Relaxed crystal structures

ScAu2 (I4/mmm), no spin, relaxed in r2SCAN:
{"group": "I4/mmm", "cell": {"a": 3.542, "c": 8.757}, "sites": [["Au", "4e", 0, 0, 0.3368], ["Sc", "2a", 0, 0, 0]]}

Mn2Au3 (I4/mmm), relaxed in r2SCAN:
{"group": "I4/mmm", "cell": {"a": 3.388, "c": 14.514}, "sites": [["Au", "2a", 0, 0, 0], ["Au", "4e", 0, 0, 0.1955], ["Mn", "4e", 0, 0, 0.3982]]}

Mn2RhAu2 (I4/mmm), relaxed in r2SCAN:
{"group": "I4/mmm", "cell": {"a": 3.178, "c": 15.584}, "sites": [["Rh", "2a", 0, 0, 0], ["Au", "4e", 0, 0, 0.1907], ["Mn", "4e", 0, 0, 0.4074]]}

Mn2PdAu2 (I4/mmm), relaxed in r2SCAN:
{"group": "I4/mmm", "cell": {"a": 3.295, "c": 14.845}, "sites": [["Pd", "2a", 0, 0, 0], ["Au", "4e", 0, 0, 0.1923], ["Mn", "4e", 0, 0, 0.4032]]}

Mn2IrAu2 (I4/mmm), relaxed in r2SCAN:
{"group": "I4/mmm", "cell": {"a": 2.852, "c": 19.041}, "sites": [["Ir", "2a", 0, 0, 0], ["Au", "4e", 0, 0, 0.1918], ["Mn", "4e", 0, 0, 0.4101]]}

Mn2NiAu2 (I4/mmm), relaxed in r2SCAN:
{"group": "I4/mmm", "cell": {"a": 2.984, "c": 16.986}, "sites": [["Ni", "2a", 0, 0, 0], ["Au", "4e", 0, 0, 0.1889], ["Mn", "4e", 0, 0, 0.4136]]}

Ti2RuAu2 (I4/mmm), no spin, relaxed in r2SCAN:
{"group": "I4/mmm", "cell": {"a": 3.229, "c": 15.211}, "sites": [["Ru", "2a", 0, 0, 0], ["Au", "4e", 0, 0, 0.1939], ["Ti", "4e", 0, 0, 0.4032]]}

RhAu2Zn2 (I4/mmm), relaxed in r2SCAN:
{"group": "I4/mmm", "cell": {"a": 3.049, "c": 16.16}, "sites": [["Rh", "2a", 0, 0, 0], ["Au", "4e", 0, 0, 0.1873], ["Zn", "4e", 0, 0, 0.4121]]}

Fe2RhAu2 (I4/mmm), relaxed in r2SCAN:
{"group": "I4/mmm", "cell": {"a": 3.086, "c": 15.67}, "sites": [["Rh", "2a", 0, 0, 0], ["Au", "4e", 0, 0, 0.189], ["Fe", "4e", 0, 0, 0.4103]]}
